Relaxed crystal structures

Sb3AsO6 (R-3m), relaxed in PBE:
{"group": "R-3m", "cell": {"a": 8.301, "c": 19.733}, "sites": [["As", "6c", 0, 0, 0.2249], ["Sb", "18h", 0.1452, -0.1452, 0.0833], ["O", "18h", 0.1127, -0.1127, 0.183], ["O", "18h", -0.1215, 0.1215, 0.058]]}

Sb2O2(SO4) (I-42d), relaxed in PBE:
{"group": "I-42d", "cell": {"a": 5.553, "c": 23.507}, "sites": [["S", "4a", 0, 0, 0], ["Sb", "8d", 0.2218, 0.25, 0.125], ["O", "8c", 0, 0, 0.1521], ["O", "16e", 0.2055, 0.0834, 0.0363]]}

Sb2O2(SO4) (P21212), relaxed in PBE:
{"group": "P2_12_12", "cell": {"a": 11.825, "b": 4.962, "c": 6.306}, "sites": [["S", "2a", 0, 0, 0.1085], ["Sb", "4c", 0.2724, 0.7709, 0.1842], ["O", "4c", 0.2856, 0.1499, 0.0943], ["O", "4c", 0.0851, 0.8675, 0.2514], ["O", "4c", 0.0543, 0.2093, -0.0287]]}

Sb2O2(SO4) (P21212), no spin, relaxed in PBE:
{"group": "P2_12_12", "cell": {"a": 5.204, "b": 11.211, "c": 5.374}, "sites": [["Sb", "4c", 0.1635, 0.3084, 0.1901], ["S", "2a", 0, 0, 0.1728], ["O", "4c", 0.0124, 0.2526, 0.8726], ["O", "4c", 0.0554, 0.1053, 0.3321], ["O", "4c", 0.2297, 0.9769, 0.0072]]}

Sb2O2(SO4) (P21212), relaxed in PBE:
{"group": "P2_12_12", "cell": {"a": 5.204, "b": 11.211, "c": 5.376}, "sites": [["Sb", "4c", 0.1636, 0.3084, 0.1899], ["S", "2a", 0, 0, 0.1729], ["O", "4c", 0.0126, 0.2526, 0.8725], ["O", "4c", 0.0554, 0.1053, 0.3321], ["O", "4c", 0.2297, 0.9769, 0.0073]]}

WSb2O6 (P21/c), relaxed in PBE:
{"group": "P2_1/a", "cell": {"a": 5.686, "b": 5.202, "c": 8.56, "beta": 91.41}, "sites": [["W", "2a", 0, 0, 0], ["Sb", "4e", 0.1661, 0.5304, 0.3384], ["O", "4e", 0.3553, 0.7954, 0.4701], ["O", "4e", -0.0043, 0.0802, 0.2182], ["O", "4e", 0.2423, 0.2531, 0.9648]]}

KSbO2 (C2/c), relaxed in PBE:
{"group": "C2/c", "cell": {"a": 7.963, "b": 8.695, "c": 5.698, "beta": 125.14}, "sites": [["Sb", "4e", 0, 0.0922, 0.25], ["K", "4e", 0, 0.6366, 0.25], ["O", "8f", 0.1834, 0.9487, 0.2217]]}

Sb4Si3O12 (P-43m), relaxed in PBE:
{"group": "P-43m", "cell": {"a": 7.858}, "sites": [["Sb", "4e", 0.2218, 0.2218, 0.2218], ["Si", "3c", 0, 0.5, 0.5], ["O", "12i", 0.3815, 0.3815, 0.1218]]}

Sb2O2(SO4) (C2), relaxed in PBE:
{"group": "C2", "cell": {"a": 12.53, "b": 4.979, "c": 5.581, "beta": 112.74}, "sites": [["S", "2a", 0, 0, 0], ["Sb", "4c", 0.3037, 0.2433, 0.2302], ["O", "4c", 0.2439, 0.1186, 0.8636], ["O", "4c", 0.0998, 0.1657, 0.1632], ["O", "4c", 0.0313, 0.8202, 0.8171]]}
